Relaxed structures: HfSb on amorphous Al2O3

The learned potential PET-MAD made the oxide and the electrode by melting and quenching. DFT then relaxed the atoms toward forces of 0.1 eV/Å.

A periodic stack of oxide and electrode (Al58Hf24O87Sb23), relaxed in r2SCAN:
192
Lattice="10.5 0 0 0 10.5 0 0 0 28.1861" pbc="T T T"
O 8.836 2.276 0.118
O 0.761 6.558 0.296
O 6.393 6.572 0.309
O 8.794 8.194 0.335
Al 8.407 10.016 0.447
O 4.323 10.11 0.437
Al 1.564 2.88 0.47
O 9.008 5.656 0.491
O 3.367 2.434 0.649
Al 4.703 1.233 0.701
Al 5.104 5.626 1.041
O 1.762 9.341 1.012
O 0.122 3.815 1.084
Al 7.398 7.636 1.255
O 0.914 1.346 1.419
O 3.491 6.226 1.398
O 6.938 9.274 1.479
Al 10.432 5.494 1.66
Al 9.208 2.209 1.872
O 8.583 0.504 1.957
O 5.85 1.315 2.037
O 7.847 3.329 2.419
O 5.802 4.913 2.441
Al 1.995 9.37 2.737
Al 6.936 10.478 2.761
O 1.14 6.056 2.867
O 7.404 6.915 2.876
Al 7.681 5.043 3.015
Al 2.822 6.372 2.996
Al 0.957 1.143 3.203
Al 6.471 2.495 3.202
O 9.414 5.395 3.259
O 2.673 0.38 3.388
O 10.193 2.379 3.376
O 0.4 9.885 3.458
O 2.76 8.029 3.643
O 3.384 5.074 4.012
O 6.098 9.312 4.029
Al 5.204 4.84 4.125
O 7.219 1.177 4.163
O 5.103 3.038 4.175
Al 6.67 7.638 4.307
Al 0.145 6.003 4.369
O 7.043 4.599 4.63
O 5.33 6.553 4.757
O 1.372 1.79 5.043
Al 0.039 2.939 5.016
Al 0.103 9.342 5.115
Al 2.627 0.603 5.17
O 0.485 7.567 5.156
O 0.845 4.57 5.261
Al 2.473 8.068 5.487
Al 2.63 4.787 5.628
Al 5.349 9.919 5.565
O 4.281 0.862 5.715
O 9.024 2.632 5.846
O 7.645 7.758 5.77
O 1.759 9.673 5.8
Al 7.819 1.211 5.851
Al 4.91 2.55 5.875
O 9.241 10.14 5.878
O 4.21 8.638 6.027
Al 7.753 3.899 6.126
O 2.914 6.477 6.221
O 6.591 2.561 6.449
O 3.72 3.698 6.368
Al 4.673 6.948 6.398
O 6.771 10.316 6.52
Al 8.088 9.169 6.815
O 8.438 5.221 6.927
Al 7.551 6.627 7.297
O 5.846 6.593 7.539
O 8.406 8.011 8.134
Sb 8.249 0.749 9.402
Sb 7.181 4.685 10.077
Hf 8.789 8.564 10.082
Sb 0.612 4.037 10.885
Sb 3.567 6.529 11.011
Sb 6.567 7.809 11.486
Sb 5.602 2.455 11.56
Sb 3.047 9.558 11.61
Hf 8.703 2.649 11.697
Sb 0.378 7.518 11.883
Hf 6.966 0.095 12.074
Sb 9.983 0.064 12.076
Hf 8.707 5.66 12.213
Hf 5.569 5.143 12.482
Hf 1.393 2.011 12.831
Hf 1.984 5.371 13.066
Hf 4.056 0.575 13.674
Hf 8.54 8.643 13.748
Hf 4.774 8.092 13.757
Sb 3.787 3.38 13.98
Hf 1.269 9.176 14.112
Sb 9.823 3.782 14.215
Hf 6.865 2.943 14.399
Sb 7.123 6.233 14.659
Hf 9.495 1.052 14.828
Sb 6.492 0.049 14.917
Hf 10.082 6.539 14.917
Sb 2.409 6.922 15.47
Sb 1.969 0.979 15.56
Hf 4.721 5.342 15.862
Hf 1.659 3.995 16.021
Hf 4.535 1.97 16.483
Hf 3.787 9.167 16.475
Hf 6.815 8.308 16.618
Sb 9.676 9.01 16.569
Hf 9.392 3.255 17.147
Hf 7.774 0.811 17.309
Sb 6.687 3.761 17.393
Sb 10.354 5.804 17.767
Hf 0.643 0.694 18
Sb 5.231 6.8 18.362
Sb 5.303 10.417 18.549
Sb 2.487 2.904 18.61
Hf 2.542 6.159 18.571
Sb 1.939 8.893 18.841
Hf 5.141 2.823 19.528
Sb 9.291 1.601 19.951
O 2.283 5.841 20.602
O 9.884 7.302 20.745
O 4.954 4.479 20.846
O 5.931 1.901 21.116
O 7.634 4.071 21.435
Al 0.776 6.521 21.371
Al 6.434 5.323 21.492
O 6.931 6.997 21.465
Al 7.096 0.531 21.563
Al 9.335 3.73 21.728
Al 3.461 5.047 21.678
Al 8.616 7.774 21.735
O 7.729 9.343 21.822
O 0.166 4.915 21.997
Al 6.211 8.461 22.314
O 5.378 10.004 22.346
Al 6.277 2.941 22.552
O 4.074 6.383 22.689
O 1.335 7.444 22.806
O 2.68 3.955 22.856
O 7.477 1.62 23.005
O 6.046 4.648 23.192
O 9.527 3.364 23.483
O 9.003 7.355 23.46
Al 4.585 0.363 23.616
O 4.881 2.18 23.577
Al 0.827 4.313 23.611
Al 2.729 6.801 23.845
O 6.267 7.678 23.873
O 2.875 0.659 24.062
Al 3.034 2.643 24.101
Al 5.508 6.044 24.131
Al 8.498 2.197 24.328
Al 0.111 7.352 24.306
O 1.361 2.922 24.61
O 1.22 5.853 24.553
O 3.111 8.425 24.686
O 0.407 9.168 24.846
Al 7.88 7.448 24.903
Al 2.076 9.827 25.012
O 4.067 6.14 25.145
O 5.403 0.29 25.2
O 9.663 1.207 25.239
O 7.991 9.225 25.409
Al 5.411 2.052 25.504
O 7.163 2.398 25.509
O 6.859 6.035 25.519
O 3.888 2.97 25.677
Al 9.578 9.99 25.763
Al 0.283 2.518 25.907
O 9.515 7.13 25.918
Al 4.157 7.678 25.946
Al 6.478 9.8 26.21
O 9.906 3.914 26.339
O 5.538 8.428 26.552
O 2.156 10.053 26.774
Al 6.519 5.417 27.098
O 1.163 1.873 27.244
O 7.303 0.315 27.415
O 5.445 2.123 27.436
Al 7.304 2.194 27.362
Al 3.863 3.443 27.387
O 3.105 7.516 27.355
O 7.389 4.016 27.534
O 9.926 10.164 27.513
O 4.889 4.856 27.657
Al 9.739 6.986 27.654
O 2.327 4.367 27.755
Al 9.16 4.008 27.882
Al 3.072 9.17 28.014
Al 0.991 0.262 28.089
Al 2.392 6.082 28.095

A periodic stack of oxide and electrode (Al58Hf24O87Sb23), relaxed in r2SCAN:
192
Lattice="10.5 0 0 0 10.5 0 0 0 27.9915" pbc="T T T"
O 9.864 0.748 0.059
O 2.378 1.641 0.326
O 7.102 2.269 0.313
O 6.778 7.37 0.502
O 2.158 9.691 0.552
Al 2.127 7.787 0.693
Al 8.215 0.977 0.867
Al 0.271 9.791 0.901
O 4.034 7.862 0.952
O 5.079 3.481 1.074
Al 6.901 3.979 1.149
O 0.254 2.973 1.268
Al 1.359 4.479 1.308
O 2.181 6.184 1.515
O 0.526 8.129 1.643
Al 2.383 0.633 1.722
O 10.316 5.206 1.987
O 6.589 5.431 2.288
Al 7.142 7.089 2.258
O 0.815 0.275 2.434
O 8.605 0.435 2.457
Al 4.094 3.182 2.506
O 7.919 3.457 2.488
Al 9.655 3.623 2.498
O 2.587 4.082 2.673
Al 10.443 6.817 2.667
Al 4.425 8.086 2.657
O 3.629 1.434 2.777
O 6.134 8.36 3.026
O 8.729 7.199 3.062
Al 2.599 5.791 3.176
Al 9.958 0.768 3.493
O 4.068 6.624 3.603
O 3.554 9.337 3.559
O 9.966 2.532 3.881
O 5.117 3.654 3.875
Al 6.965 4.424 3.86
O 1.155 6.418 3.957
Al 4.13 0.439 4.124
O 8.948 4.976 4.533
O 5.85 0.35 4.56
Al 6.358 9.128 4.698
O 6.708 6.051 4.808
Al 8.423 6.698 4.853
O 7.34 3.159 5.135
O 10.018 10.45 5.092
Al 9.126 3.378 5.243
Al 5.043 6.498 5.179
O 7.839 8.493 5.294
O 2.69 2.893 5.48
Al 4.268 3.695 5.474
O 4.994 8.255 5.517
Al 3.299 8.874 5.477
O 3.306 0.145 5.693
Al 6.519 1.687 5.708
Al 1.013 6.54 5.779
O 9.885 7.305 5.78
O 4.236 5.288 6.026
O 2.128 7.84 6.041
Al 9.395 8.99 5.99
O 4.959 2.264 6.348
O 7.861 0.97 6.409
O 10.126 2.59 6.508
O 1.001 4.973 6.464
Al 9.541 0.912 6.619
Al 3.286 1.613 6.703
Al 1.327 3.311 6.693
O 9.63 9.867 7.53
O 2.061 2.127 7.776
Sb 6.126 9.874 8.579
Hf 8.83 9.607 9.501
Sb 3.379 6.831 9.575
Sb 5.386 4.719 9.871
Sb 1.525 9.422 9.903
Sb 8.965 6.781 10.044
Hf 6.168 7.642 10.284
Sb 3.196 0.914 11.125
Sb 8.783 1.374 11.235
Hf 6.064 10.409 11.471
Sb 1.003 4.418 11.832
Hf 7.507 5.01 11.831
Hf 0.717 7.332 11.847
Hf 3.593 8.52 11.981
Hf 3.689 5.412 12.23
Hf 0.686 0.094 12.496
Hf 8.441 8.752 12.474
Sb 5.017 2.912 12.771
Sb 5.996 7.208 13.153
Hf 7.166 1.628 13.699
Hf 2.236 2.692 13.8
Hf 9.726 3.266 13.841
Hf 3.83 0.197 14.076
Sb 9.151 6.269 14.076
Sb 1.723 8.594 14.301
Sb 9.233 0.033 14.603
Hf 1.437 5.681 14.603
Hf 6.821 4.554 14.786
Hf 6.455 9.585 15.038
Sb 3.952 4.595 15.248
Hf 4.18 7.479 15.387
Hf 1.294 0.573 15.799
Hf 5.207 2.093 15.966
Hf 9.91 8.283 16.146
Hf 8.388 2.087 16.443
Sb 0.709 3.293 16.405
Hf 9.312 5.382 16.881
Sb 6.561 6.953 17.007
Sb 3.901 10.073 16.977
Sb 1.835 6.929 17.248
Sb 6.712 3.953 17.786
Sb 6.641 0.147 17.891
Sb 9.96 0.145 18.172
Hf 8.146 8.386 18.878
Hf 0.716 8.421 19.321
Sb 1.733 5.777 19.84
Sb 9.324 5.971 19.783
O 4.488 1.617 20.834
O 1.884 9.685 20.752
Al 3.229 0.338 20.929
O 7.61 8.565 20.898
O 7.506 0.912 21.102
O 9.919 3.363 21.459
O 4.641 4.239 21.459
O 9.922 0.715 21.625
Al 5.82 0.766 21.634
O 2.148 1.691 21.578
O 4.627 9.822 21.596
Al 8.592 9.905 21.571
Al 8.804 2.068 21.65
Al 3.632 2.897 21.804
Al 7.543 6.915 21.774
O 5.636 7.003 21.971
Al 0.715 10.143 21.996
Al 0.949 2.941 22.134
O 10.079 8.783 22.188
O 2.218 4.13 22.436
O 7.267 5.093 22.42
Al 5.511 5.285 22.413
Al 4.72 8.376 22.593
O 5.999 1.189 23.318
O 8.264 2.434 23.328
O 8.17 9.972 23.313
O 8.027 7.332 23.466
Al 8.195 4.191 23.606
O 3.242 8.398 23.643
O 3.912 2.712 23.659
O 1.16 10.327 23.719
Al 9.27 8.572 23.821
O 0.659 2.553 23.888
Al 3.236 4.321 23.862
O 4.767 5.247 24.098
O 5.612 8.738 24.1
Al 7.666 0.933 24.204
O 9.621 4.792 24.475
Al 1.761 8.842 24.475
Al 5.037 1.792 24.72
Al 0.435 1.069 24.778
Al 6.97 7.89 24.785
O 0.26 7.968 24.759
Al 0.53 3.921 24.975
Al 4.196 9.241 25.126
O 7.303 4.277 25.175
O 2.104 4.782 25.158
O 9.297 0.66 25.28
O 4 0.507 25.351
O 8.301 8.708 25.595
O 6.571 0.955 25.651
Al 5.643 4.912 25.669
O 6.518 6.622 25.984
O 2.578 9.208 25.986
O 5.067 3.189 26.119
O 1.381 1.276 26.212
Al 8.793 4.481 26.224
O 10.19 3.376 26.483
Al 0.077 7.468 26.462
O 5.23 8.84 26.601
O 9.339 6.244 26.721
Al 8.997 10.055 26.668
Al 2.6 5.418 26.79
Al 2.848 0.407 26.899
O 4.339 5.863 26.867
Al 6.045 10.381 26.958
O 1.656 6.927 27.104
Al 7.72 6.521 27.302
O 10.209 8.928 27.353
Al 0.793 2.351 27.645
Al 5.13 7.36 27.581
Al 5.383 2.387 27.691
O 1.914 4.12 27.694
O 7.609 4.791 27.701
O 4.742 0.751 27.781
O 7.573 10.168 27.796

A periodic stack of oxide and electrode (Al58Hf24O87Sb23), relaxed in r2SCAN:
192
Lattice="10.5 0 0 0 10.5 0 0 0 27.2879" pbc="T T T"
O 0.694 0.825 0.146
O 8.508 8.701 0.249
O 6.122 0.298 0.454
O 8.364 2.066 0.528
O 5.872 7.654 0.516
Al 6.755 9.134 0.73
Al 6.592 6.106 0.827
Al 9.535 7.444 0.988
Al 9.908 1.53 1.122
Al 2.259 1.62 1.313
Al 3.535 6.152 1.369
O 5.107 5.217 1.504
Al 2.119 8.856 1.612
Al 7.212 1.109 1.805
O 8.129 6.604 1.767
O 0.576 7.844 1.917
O 3.313 2.898 2.101
O 2.409 0.026 2.265
O 0.717 2.19 2.261
O 3.366 7.752 2.313
O 6.178 2.369 2.375
O 2.244 5.342 2.369
O 6.994 9.776 2.439
Al 5.007 3.598 2.462
O 9.018 0.9 2.563
Al 1.079 6.479 3.086
Al 8.296 6.104 3.418
Al 2.568 3.781 3.5
O 10.049 5.686 3.526
Al 10.252 1.48 3.663
O 7.317 4.766 3.89
Al 2.424 0.399 4.03
O 4.254 4.304 3.966
Al 6.908 9.06 4.013
Al 3.673 7.888 4.145
O 8.138 7.713 4.233
O 5.518 7.995 4.339
O 1.79 7.451 4.377
O 0.7 0.196 4.51
O 2.715 2.09 4.508
O 9.794 2.812 4.67
O 3.407 9.612 4.718
O 1.509 4.614 4.794
Al 10.213 4.525 4.946
O 6.941 10.316 5.383
Al 7.346 4.455 5.61
Al 4.404 4.936 5.583
O 3.869 6.652 5.558
O 5.408 2.454 5.78
O 8.871 5.536 5.828
Al 8.664 7.323 5.891
Al 3.71 2.254 6.031
Al 5.536 7.254 6.046
O 10.132 8.259 6.012
Al 1.31 7.562 6.06
O 5.981 5.443 6.198
Al 0.267 9.981 6.165
Al 6.714 1.486 6.332
O 7.865 2.881 6.395
Al 9.604 2.439 6.504
O 3.319 3.941 6.609
Al 1.692 4.591 6.646
Al 3.461 9.742 6.566
O 9.813 0.77 6.727
O 7.196 7.826 6.707
O 1.798 9.124 6.737
O 0.17 3.786 6.796
O 3.345 0.878 6.941
O 4.925 8.802 6.895
Al 6.579 9.464 6.951
O 1.391 6.248 7.211
O 6.664 0.457 7.84
Hf 1.014 7.092 9.271
Sb 9.488 9.161 9.407
Sb 3.733 7.658 9.884
Hf 6.928 10.489 9.954
Sb 8.262 2.422 10.167
Sb 0.782 2.019 10.44
Sb 4.179 0.609 10.534
Sb 3.746 3.563 10.65
Sb 10.143 5.299 10.898
Hf 1.618 9.632 10.968
Hf 8.499 7.69 11.67
Hf 2.092 6.604 12.046
Hf 9.419 0.316 12.078
Hf 6.15 2.235 12.178
Hf 5.096 7.56 12.444
Sb 7 5.148 12.621
Hf 2.375 1.578 12.803
Hf 9.37 3.126 12.897
Sb 6.887 9.823 12.901
Hf 4.241 4.634 13.244
Sb 0.2 8.391 13.266
Sb 3.14 9.332 13.59
Hf 9.47 5.863 13.826
Sb 1.491 4.376 13.923
Sb 0.006 0.917 14.711
Sb 4.694 1.944 14.667
Hf 7.599 1.185 15.211
Hf 2.214 7.046 15.243
Hf 8.629 8.807 15.192
Sb 5.076 6.511 15.28
Hf 6.726 4.1 15.462
Hf 5.398 9.397 15.465
Hf 10.113 3.588 15.927
Hf 2.623 0.243 16.121
Hf 3.284 4.034 16.17
Sb 8.718 6.155 16.595
Sb 0.552 8.656 16.999
Hf 5.279 1.411 17.442
Hf 10.019 0.652 17.572
Sb 8.008 2.741 17.678
Sb 7.312 9.767 17.811
Hf 6.27 6.864 17.909
Sb 3.86 8.756 17.934
Sb 1.761 2.459 17.968
Sb 2.286 6.007 18.054
Sb 5.283 4.22 18.244
Hf 10.277 4.893 18.768
O 9.819 0.983 19.9
O 6.742 6.49 20.107
O 9.454 6.24 20.189
Al 8.701 10.031 20.19
Al 8.431 2.341 20.258
O 9.727 3.64 20.418
O 10.345 9.183 20.418
O 4.91 1.527 20.649
O 2.576 10.385 20.624
O 7.205 3.691 20.846
Al 7.966 5.342 20.835
Al 0.791 0.165 20.926
O 7.574 0.827 20.895
Al 3.452 8.779 20.911
O 5.278 9.196 20.908
Al 3.135 1.642 21.133
Al 5.433 3.231 21.071
O 3.682 3.726 21.107
O 3.823 6.926 21.147
Al 9.679 7.752 21.164
Al 6.438 7.87 21.156
O 8.063 8.616 21.195
Al 5.951 0.283 21.376
O 1.357 1.957 21.364
Al 0.557 3.475 21.586
Al 3.095 5.337 21.599
O 1.313 5.099 21.763
O 8.438 5.863 22.521
O 0.117 7.451 22.655
O 2.886 8.529 22.655
O 0.695 10.253 22.693
O 6.049 7.414 22.842
O 3.267 1.3 22.898
O 5.532 3.006 22.873
Al 10.327 5.669 22.958
O 5.744 0.194 23.104
O 10.234 3.731 23.099
Al 4.187 7.331 23.132
O 3.831 5.558 23.28
Al 1.748 0.817 23.634
Al 1.284 8.642 23.58
Al 4.75 1.643 23.802
Al 7.223 6.405 23.78
Al 4.951 4.319 23.972
O 6.317 5.172 24.503
Al 5.594 9.669 24.592
O 10.473 5.526 24.733
O 1.239 2.12 24.753
O 3.961 3.108 24.785
Al 0.144 3.612 24.833
O 4.454 8.236 24.809
O 2.03 10.009 24.79
O 1.796 7.379 24.923
O 8.28 6.975 25.105
O 4.779 0.585 25.28
O 7.084 9.407 25.357
O 10.171 9.243 25.461
O 9.112 3.696 25.745
Al 8.566 8.662 25.707
Al 2.584 2.828 25.78
Al 3.094 8.007 25.948
Al 8.99 5.545 25.974
Al 1.27 6.017 26.026
O 1.535 4.21 26.064
Al 1.01 10.045 26.218
O 6.062 2.781 26.49
Al 7.658 3.299 26.732
Al 5.099 1.404 26.785
O 2.882 6.512 27.032
O 3.248 1.786 27.089
O 7.586 5.069 27.093
O 10.232 6.343 27.07
O 2.253 9.081 27.168

A periodic stack of oxide and electrode (Al58Hf24O87Sb23), relaxed in r2SCAN:
192
Lattice="10.5 0 0 0 10.5 0 0 0 26.6256" pbc="T T T"
O 8.562 0.04 0.15
Al 5.16 4.912 0.39
Al 7.907 6.78 0.541
O 8.513 2.454 0.63
O 5.669 3.13 0.605
O 6.159 6.288 0.654
O 3.508 5.229 0.992
O 4.883 0.501 1.072
O 4.014 8.309 1.109
O 0.917 6.288 1.198
Al 3.226 9.997 1.215
Al 1.072 1.996 1.346
Al 2.398 7.409 1.275
O 1.792 3.56 1.395
O 7.25 8.308 1.476
Al 7.168 2.919 1.638
Al 8.824 0.724 1.745
O 2.515 1.055 1.931
Al 5.574 7.781 1.899
O 1.736 9.033 1.923
O 8.667 6.467 2.209
O 7.261 1.273 2.481
O 10.28 1.591 2.489
Al 2.462 4.894 2.468
O 9.365 9.677 2.529
Al 5.735 0.433 2.628
Al 10.37 6.07 2.61
O 7.025 4.22 2.697
Al 8.434 8.195 2.795
O 2.787 6.684 2.939
O 5.606 9.284 3.122
Al 3.219 2.08 3.221
Al 0.468 9.162 3.185
O 3.632 3.806 3.371
O 5.492 6.718 3.373
O 0.879 4.894 3.514
O 10.249 7.571 3.62
O 4.736 1.353 3.756
Al 6.767 5.543 3.767
Al 0.214 1.451 4.199
O 1.889 1.975 4.351
Al 3.563 7.084 4.515
O 7.774 8.074 4.457
O 0.482 10.243 4.58
Al 6.165 8.83 4.772
O 8.223 5.518 4.919
Al 4.262 4.211 5.026
O 9.361 2.015 5.208
O 5.906 4.749 5.185
Al 9.232 7.076 5.231
Al 1.33 4.959 5.257
O 3.089 5.489 5.307
O 2.278 8.014 5.426
O 6.496 10.479 5.433
O 4.656 8.241 5.484
Al 5.131 1.332 5.559
O 6.729 2.366 5.789
Al 7.46 4.035 5.78
O 0.228 6.149 5.827
Al 7.906 1.044 5.864
O 3.987 2.764 5.961
O 3.601 0.38 6.13
Al 2.385 1.918 6.112
O 9.968 8.432 6.163
O 1.183 3.542 6.263
Al 3.293 9.153 6.449
Al 0.17 10.069 6.41
Al 0.988 7.561 6.622
O 0.879 1.198 6.756
Al 10.216 2.676 6.859
O 9.006 0.25 7.022
O 8.629 3.718 7.105
O 1.54 9.177 7.428
Sb 7.021 8.043 8.144
Sb 9.519 6.732 8.706
Sb 1.911 5.844 8.861
Hf 8.897 10.085 8.991
Hf 7.969 3.898 9.115
Sb 6.637 1.457 9.226
Sb 4.253 8.78 9.202
Sb 5.087 4.878 9.51
Hf 1.331 8.652 9.674
Sb 10.422 2.698 9.754
Sb 3.297 0.997 9.914
Hf 7.268 6.509 10.593
Hf 6.572 9.501 10.758
Hf 2.413 3.8 10.863
Hf 10.426 5.65 11.26
Hf 0.802 0.558 11.436
Hf 3.328 6.675 11.359
Hf 5.286 2.715 11.548
Sb 9.317 8.704 11.458
Hf 8.453 1.388 11.744
Sb 7.932 4.238 12.23
Hf 3.818 9.609 12.235
Hf 1.257 8.389 12.869
Sb 5.888 7.47 13.013
Sb 2.58 2.027 13.143
Sb 6.227 0.553 13.225
Sb 3.93 4.714 13.483
Hf 10.093 2.96 13.687
Sb 0.244 6.006 14.11
Sb 10.294 0.015 14.228
Hf 8.576 8.19 14.172
Hf 3.386 7.332 14.599
Hf 4.811 2.306 14.973
Hf 2.683 10.335 15.117
Sb 7.395 3.908 15.168
Hf 5.778 9.197 15.386
Hf 7.932 0.893 15.48
Hf 1.823 3.927 15.459
Hf 0.79 8.272 16.045
Sb 9.768 3.059 16.746
Hf 9.693 5.922 16.923
Sb 8.471 8.815 17.078
Hf 0.211 0.527 17.301
Sb 2.825 1.993 17.299
Sb 3.638 8.533 17.319
Sb 5.59 0.832 17.355
Sb 2.133 5.949 17.392
O 9.615 5.848 18.965
O 0.33 0.453 19.398
Al 10.479 7.201 19.833
O 1.478 8.176 20.031
O 3.25 0.099 20.077
O 8.147 1.682 20.079
Al 1.624 9.93 20.09
Al 9.277 4.585 20.163
O 10.479 3.263 20.327
Al 9.808 1.561 20.381
O 7.571 4.334 20.375
Al 3.854 1.674 20.527
O 5.23 2.831 20.476
O 9.306 8.084 20.706
Al 6.965 2.716 20.758
O 1.033 5.859 20.798
O 2.855 3.136 20.932
O 6.512 7.191 20.859
Al 1.401 4.07 21.078
Al 2.384 7.097 21.255
O 3.635 5.744 21.358
O 3.836 8.191 21.439
Al 4.383 4.117 21.508
Al 7.793 8.326 21.508
O 9.225 5.436 21.75
Al 7.442 5.781 21.651
Al 5.021 6.882 21.856
O 1.676 10.173 21.872
Al 3.487 9.836 21.99
O 9.793 1.02 22.112
O 5.887 5.07 22.142
O 7.341 9.859 22.076
O 4.343 0.886 22.155
O 6.927 2.098 22.526
Al 8.091 0.734 22.713
Al 0.193 5.968 22.687
O 0.991 4.311 22.762
O 7.763 7.193 22.928
O 1.462 7.306 22.874
Al 0.676 0.448 23.052
Al 5.285 1.882 23.249
O 4.531 3.455 23.207
O 5.158 6.8 23.713
O 3.441 9.258 23.747
O 1.337 1.852 23.948
Al 5.337 4.965 23.983
Al 0.653 3.478 24.252
O 10.063 5.878 24.327
Al 1.884 8.385 24.298
Al 6.786 7.298 24.389
O 8.422 0.5 24.455
O 0.945 9.927 24.466
O 7.028 5.241 24.683
O 9.433 3.191 24.761
O 5.177 1.097 24.865
Al 8.726 4.866 24.995
O 6.12 9.082 25
Al 4.546 9.857 24.967
Al 1.831 0.88 25.415
O 1.346 4.506 25.531
O 4.388 4.623 25.461
Al 7.794 9.582 25.546
O 8.069 7.802 25.625
Al 9.141 1.606 25.812
O 1.694 7.422 25.788
Al 0.45 6.062 26
O 3.048 2.29 26.073
O 3.087 10.221 26.057
O 0.441 1.402 26.43
Al 2.778 4.044 26.405
Al 4.706 1.804 26.464
O 9.163 5.575 26.55

A periodic stack of oxide and electrode (Al58Hf24O87Sb23), relaxed in r2SCAN:
192
Lattice="10.5 0 0 0 10.5 0 0 0 27.0707" pbc="T T T"
Al 9.969 3.304 0.276
O 1.876 5.875 0.392
O 6.933 5.75 0.463
Al 0.241 6.31 0.536
O 4.327 1.599 1.003
O 9.14 1.861 1.043
O 1.259 3.167 0.968
O 4.084 4.453 1.047
O 6.566 3.181 1.14
O 9.867 4.883 1.195
O 2.569 9.509 1.224
O 6.702 0.172 1.262
Al 4.924 10.329 1.329
Al 9.98 0.312 1.45
Al 7.45 1.717 1.554
Al 7.299 8.969 1.573
O 0.26 7.68 1.716
O 5.502 8.581 1.747
Al 4.91 3.074 1.8
Al 2.807 5.45 1.781
O 0.906 0.975 2.155
Al 6.991 5.867 2.239
O 8.959 9.584 2.245
Al 1.829 8.273 2.252
O 3.085 7.087 2.508
O 7.792 7.43 2.478
Al 1.384 2.804 2.705
Al 2.449 0.282 2.756
Al 9.59 4.656 2.936
O 4.232 0.001 3.025
Al 4.729 7.582 2.981
Al 9.432 7.86 3.009
O 7.859 4.553 3.079
O 5.481 5.993 3.144
O 2.166 4.546 3.184
O 7.503 1.801 3.281
O 5.332 3.311 3.492
O 2.591 1.871 3.607
O 10.363 3.211 3.577
O 9.919 6.171 3.613
O 1.593 9.408 3.602
Al 7.127 3.349 4.197
O 4.758 8.471 4.529
Al 4.837 4.654 4.572
Al 7.957 0.883 4.731
O 9.848 8.281 4.708
Al 4.895 10.267 4.668
O 9.722 0.517 4.812
Al 2.315 5.031 4.992
Al 0.393 9.647 4.968
O 6.519 0.069 5.119
Al 10.11 2.279 5.132
O 3.801 6.061 5.114
Al 2.762 2.077 5.371
O 8.356 2.573 5.407
O 3.461 3.696 5.427
O 6.386 4.516 5.411
Al 10.064 6.571 5.353
O 3.645 0.515 5.827
O 1.048 5.824 5.757
O 1.129 2.278 5.905
Al 4.509 7.44 5.908
O 8.694 6.119 6.243
O 1.319 9.489 6.37
Al 7.134 5.626 6.556
O 5.925 6.922 6.819
Al 2.83 9.848 7.038
O 3.993 8.492 7.23
Hf 5.242 7.445 8.738
Sb 6.532 4.489 8.854
Sb 1.598 0.101 9.439
Sb 2.886 6.18 9.37
Sb 2.824 2.898 9.714
Sb 4.754 9.94 10.042
Sb 8.054 0.842 10.085
Hf 5.528 2.143 10.171
Sb 7.629 8.157 10.599
Sb 0.485 7.63 10.771
Sb 8.274 4.672 11.09
Hf 0.979 4.849 11.095
Hf 5.154 5.052 11.325
Hf 10.108 10.186 11.623
Hf 3.772 7.676 11.787
Hf 2.936 0.761 11.945
Sb 0.595 2.387 12.626
Hf 6.376 10.134 12.688
Hf 8.173 2.132 12.775
Sb 5.141 2.455 12.88
Sb 2.854 5.274 13.163
Hf 1.384 7.895 13.537
Hf 8.702 8.111 13.497
Sb 6.011 6.768 13.64
Sb 10.058 5.591 13.997
Sb 3.711 9.642 14.182
Hf 0.774 0.114 14.454
Hf 8.284 0.184 14.988
Hf 4.84 4.294 15.122
Hf 5.184 1.258 15.537
Hf 10.191 2.905 15.481
Sb 7.384 3.046 15.479
Hf 3.718 7.051 15.481
Hf 7.817 5.824 15.727
Hf 6.277 8.812 15.823
Sb 2.541 2.435 15.851
Hf 1.653 5.111 15.931
Hf 10.293 8.017 16.115
Hf 2.532 9.819 16.851
Sb 10.278 0.369 17.293
Sb 5.658 6.239 17.493
Sb 7.036 0.431 17.803
Sb 9.716 5.07 17.767
Sb 2.187 7.163 17.928
Hf 3.618 4.211 18.013
Hf 6.495 3.485 18.264
Sb 4.231 1.27 18.384
O 2.478 3.759 19.737
O 7.028 4.553 20.108
Al 8.881 4.149 20.274
O 9.533 8.091 20.506
O 3.808 8.636 20.456
O 8.302 2.357 20.635
Al 2.45 5.292 20.642
O 6.439 7.37 20.629
O 6.908 9.836 20.559
Al 1.689 2.517 20.749
O 0.078 3.344 20.785
Al 7.921 8.379 20.888
Al 5.417 8.878 20.898
Al 5.914 5.692 20.95
O 1.609 6.812 21.009
O 0.72 0.976 21.073
O 4.138 5.489 21.134
Al 7.225 1.002 21.173
O 9.553 5.415 21.515
Al 10.397 7.008 21.498
Al 9.725 1.803 21.603
Al 2.884 7.908 21.705
O 5.768 1.474 21.904
O 2.813 1.738 22.041
O 8.654 0.465 22.218
O 1.915 4.548 22.281
Al 1.682 0.389 22.424
Al 0.122 4.329 22.533
O 1.926 9.155 22.482
O 7.913 8.298 22.691
O 5.379 8.889 22.656
Al 4.406 1.955 22.803
O 6.253 5.753 22.776
O 10.157 2.699 23.087
Al 3.43 5.141 23.106
O 3.443 6.999 23.146
O 4.592 3.687 23.202
O 0.098 7.298 23.31
Al 6.527 7.436 23.45
Al 8.426 9.798 23.504
Al 6.177 4.268 23.804
O 7.504 3.111 23.858
O 0.857 0.177 23.979
Al 0.936 8.799 23.984
O 9.908 4.881 24.146
Al 5.311 9.785 24.181
O 4.398 0.846 24.251
O 6.966 10.375 24.331
Al 9.425 6.519 24.53
Al 9.315 3.203 24.611
O 9.575 9.092 24.645
Al 7.292 1.557 24.771
O 7.632 6.754 24.818
O 3.18 5.395 24.865
O 5.449 8.068 24.863
O 8.995 1.331 24.994
Al 3.648 7.171 25
O 2.317 8.511 25.296
Al 0.127 0.799 25.494
O 5.801 4.593 25.509
O 0.348 2.697 25.799
O 6.23 2.02 26.012
O 3.517 3.005 25.98
Al 4.567 1.51 26.126
O 8.608 3.755 26.237
O 9.978 7.056 26.195
O 1.88 0.783 26.276
Al 4.11 4.82 26.268
Al 6.4 7.052 26.298
Al 9.203 8.685 26.324
O 4.568 6.63 26.515
Al 2.71 9.762 26.548
O 4.443 10.182 26.533
Al 1.964 2.522 26.571
Al 6.972 4.092 26.747
O 7.575 8.413 26.944
O 10.129 10.106 26.886
